Relaxed crystal structures

TaSeS (Pnma), no spin, relaxed in r2SCAN+rVV10:
{"group": "Pnma", "cell": {"a": 12.664, "b": 3.388, "c": 5.856}, "sites": [["Ta", "4c", 0.2493, 0.25, 0.2595], ["S", "4c", 0.369, 0.25, 0.592], ["Se", "4c", 0.1153, 0.25, 0.5949]]}

TiSeS (Pnma), relaxed in PBEsol:
{"group": "Pnma", "cell": {"a": 5.909, "b": 3.408, "c": 12.198}, "sites": [["Ti", "4c", 0.2568, 0.25, -0.0006], ["S", "4c", 0.5864, 0.25, 0.1141], ["Se", "4c", 0.9193, 0.25, 0.8703]]}

IrPtB (Pnma), relaxed in r2SCAN+rVV10:
{"group": "Pnma", "cell": {"a": 10.596, "b": 2.833, "c": 4.848}, "sites": [["B", "4c", 0.2484, 0.25, 0.2374], ["Ir", "4c", 0.3849, 0.25, 0.5668], ["Pt", "4c", 0.112, 0.25, 0.5727]]}

Pt2B (Cmcm), relaxed in r2SCAN+rVV10:
{"group": "Cmcm", "cell": {"a": 3.013, "b": 4.889, "c": 10.27}, "sites": [["Pt", "8f", 0, 0.164, 0.1156], ["B", "4c", 0, 0.5092, 0.25]]}

ReIrPt (Pnma), relaxed in r2SCAN+rVV10:
{"group": "Pnma", "cell": {"a": 13.309, "b": 2.762, "c": 4.751}, "sites": [["Re", "4c", 0.2494, 0.25, 0.247], ["Ir", "4c", 0.4102, 0.25, 0.5791], ["Pt", "4c", 0.0878, 0.25, 0.5833]]}

Pt2Cu (Pnma), relaxed in r2SCAN+rVV10:
{"group": "Pnma", "cell": {"a": 5.411, "b": 2.722, "c": 11.416}, "sites": [["Cu", "4c", 0.1242, 0.25, 0.5821], ["Pt", "4c", 0.1189, 0.25, 0.251], ["Pt", "4c", 0.1356, 0.25, 0.9207]]}

TiSeS (Pmn21), relaxed in r2SCAN+rVV10:
{"group": "Pmn2_1", "cell": {"a": 3.473, "b": 6.019, "c": 12.107}, "sites": [["Ti", "2a", 0, 0.9375, -0.0016], ["Ti", "2a", 0, 0.5759, 0.5], ["S", "2a", 0, 0.2664, 0.1132], ["S", "2a", 0, 0.905, 0.3856], ["Se", "2a", 0, 0.5999, 0.8715], ["Se", "2a", 0, 0.2376, 0.6277]]}

IrS2 (Pnma), relaxed in r2SCAN+rVV10:
{"group": "Pnma", "cell": {"a": 6.004, "b": 3.526, "c": 10.296}, "sites": [["Ir", "4c", 0.2597, 0.25, -0.0008], ["S", "4c", 0.5849, 0.25, 0.127], ["S", "4c", 0.9148, 0.25, 0.8885]]}

TiSeS (P21/m), relaxed in r2SCAN+rVV10:
{"group": "P2_1/m", "cell": {"a": 6.022, "b": 3.475, "c": 5.972, "beta": 90.83}, "sites": [["Ti", "2e", 0.257, 0.25, -0.0042], ["S", "2e", 0.5874, 0.25, 0.2328], ["Se", "2e", 0.9135, 0.25, 0.7427]]}
